Relaxed structures: Fm-3m RbBr(100) on I4/mmm Sr4As2O(001)

1 cell of RbBr(100) on 1 of Sr4As2O(001), with [01-1] along [010]; the film is strained by −0.2% and −0.2% in the plane and +0.3% along its normal. The learned potential PET-MAD placed the film on the substrate, for up to three pairs of terminations. DFT then relaxed up to 6 Å on each side of the interface, with the rest of the substrate held and the rest of the film rigid, and the same atoms of each slab alone.

The interface (6 As, 6 Br, 3 O, 6 Rb and 12 Sr atoms), relaxed in r2SCAN+rVV10:
33
Lattice="4.8388 0 0 0 4.8388 0 0 0 56" pbc="T T F"
Sr 0.001 0.007 6.948
As 2.416 2.415 7.481
O 0 4.838 9.552
Sr 2.418 0 9.678
Sr 4.836 2.42 9.68
As 2.419 2.419 11.937
Sr 0 0 12.546
Sr 2.419 2.419 15.048
As 0 0 15.658
Sr 2.419 0 17.873
Sr 0 2.419 17.873
O 2.419 2.419 17.873
As 0 0 20.088
Sr 2.419 2.419 20.697
Sr 0 0 23.199
As 2.419 2.419 23.809
Sr 2.419 0 26.05
O 4.838 0.001 26.121
Sr 4.838 2.42 26.05
As 2.418 2.42 28.26
Sr 4.837 0.001 28.782
Rb 2.414 2.422 31.793
Br 4.834 0.003 31.889
Rb 4.821 0.011 35.307
Br 2.402 2.431 35.272
Br 4.822 0.01 38.716
Rb 2.403 2.429 38.716
Rb 4.822 0.01 42.154
Br 2.403 2.429 42.154
Br 4.817 0.01 45.593
Rb 2.414 2.438 45.601
Rb 4.822 0.01 49.022
Br 2.401 2.428 49.021

The strained slab of Fm-3m RbBr(100) alone (6 Br and 6 Rb atoms), relaxed in r2SCAN+rVV10:
12
Lattice="4.8388 0 0 0 4.8388 0 0 0 30.24" pbc="T T F"
Br 4.825 0.032 6.541
Rb 2.406 2.45 6.537
Rb 4.824 0.013 9.949
Br 2.402 2.436 9.958
Br 4.824 0.008 13.397
Rb 2.405 2.427 13.397
Rb 4.824 0.008 16.835
Br 2.405 2.427 16.835
Br 4.82 0.008 20.274
Rb 2.417 2.436 20.281
Rb 4.825 0.008 23.703
Br 2.404 2.427 23.702
